Relaxed structures: Pm-3m HoRh(110) on P213 RuSi(110)

2 cells of HoRh(110) on 1 of RuSi(110), with [1-10] along [001]; the film is strained by −1.5% and −1.5% in the plane and +1.7% along its normal. The learned potential PET-MAD placed the film on the substrate, for up to three pairs of terminations. DFT then relaxed up to 6 Å on each side of the interface, with the rest of the substrate held and the rest of the film rigid, and the same atoms of each slab alone.

The interface (10 Ho, 10 Rh, 28 Ru and 28 Si atoms), relaxed in r2SCAN+rVV10:
76
Lattice="4.7012 0 0 0 6.6485 0 0 0 48" pbc="T T F"
Si 2.843 3.233 6.942
Ru 0.525 2.634 7.465
Si 1.895 0.644 7.614
Ru 4.219 0.105 8.212
Ru 1.905 4.997 8.337
Si 4.315 4.452 8.879
Ru 2.921 2.418 9.152
Si 0.439 1.733 9.68
Si 2.789 6.608 10.128
Si 1.956 3.952 10.721
Ru 0.545 5.855 10.724
Ru 4.146 3.335 11.536
Ru 1.799 1.663 11.611
Si 4.288 1.078 12.383
Ru 2.915 5.785 12.383
Si 0.413 4.986 12.967
Si 2.763 3.324 13.461
Si 1.938 0.584 14.045
Ru 0.565 2.525 14.045
Ru 4.136 0 14.844
Ru 1.786 4.986 14.909
Ru 2.915 2.461 15.707
Si 4.288 4.403 15.707
Si 0.413 1.662 16.291
Si 2.763 0 16.786
Si 1.938 3.908 17.369
Ru 0.565 5.85 17.369
Ru 1.786 1.662 18.233
Ru 4.136 3.324 18.168
Si 4.288 1.078 19.032
Ru 2.915 5.785 19.032
Si 0.413 4.986 19.615
Si 2.763 3.324 20.11
Si 1.938 0.584 20.694
Ru 0.565 2.525 20.694
Ru 4.136 0 21.492
Ru 1.786 4.986 21.557
Ru 2.915 2.461 22.356
Si 4.288 4.403 22.356
Si 0.413 1.662 22.939
Si 2.763 0 23.434
Si 1.938 3.908 24.018
Ru 0.565 5.85 24.018
Ru 1.796 1.651 24.847
Ru 4.148 3.325 24.78
Si 4.291 1.043 25.663
Ru 2.899 5.77 25.691
Si 0.421 5.002 26.301
Si 2.779 3.351 26.701
Ru 0.591 2.527 27.228
Si 1.943 0.495 27.482
Ru 4.208 6.588 28.155
Ru 1.802 4.892 28.254
Ru 2.884 2.339 28.863
Si 4.236 4.344 28.981
Si 0.495 1.717 29.386
Ho 2.467 0.236 30.817
Rh 0.05 5.391 31.044
Ho 2.164 3.639 31.178
Rh 4.487 2.1 31.501
Ho 4.599 0.374 33.583
Rh 2.21 2.043 33.629
Rh 2.224 5.395 33.574
Ho 4.553 3.762 33.655
Ho 2.206 0.395 36.01
Rh 4.556 2.057 36.01
Ho 2.206 3.719 36.01
Rh 4.556 5.381 36.01
Ho 4.557 0.395 38.457
Rh 2.205 2.057 38.543
Ho 4.557 3.719 38.457
Rh 2.205 5.381 38.543
Rh 4.556 2.058 40.711
Rh 4.556 5.382 40.711
Ho 2.208 0.396 40.998
Ho 2.208 3.721 40.998

The strained slab of Pm-3m HoRh(110) alone (10 Ho and 10 Rh atoms), relaxed in r2SCAN+rVV10:
20
Lattice="4.7012 0 0 0 6.6485 0 0 0 23.04" pbc="T T F"
Ho 2.218 0.34 6.61
Ho 2.218 3.664 6.61
Rh 4.568 2.002 6.899
Rh 4.568 5.326 6.899
Ho 4.569 0.34 9.104
Rh 2.218 2.002 9.06
Ho 4.569 3.664 9.104
Rh 2.218 5.326 9.06
Ho 2.218 0.34 11.518
Rh 4.569 2.002 11.518
Ho 2.218 3.664 11.518
Rh 4.569 5.326 11.518
Ho 4.569 0.34 13.966
Ho 4.569 3.664 13.966
Rh 2.217 2.002 14.052
Rh 2.217 5.326 14.052
Rh 4.568 2.003 16.22
Rh 4.568 5.327 16.22
Ho 2.22 0.342 16.507
Ho 2.22 3.666 16.507
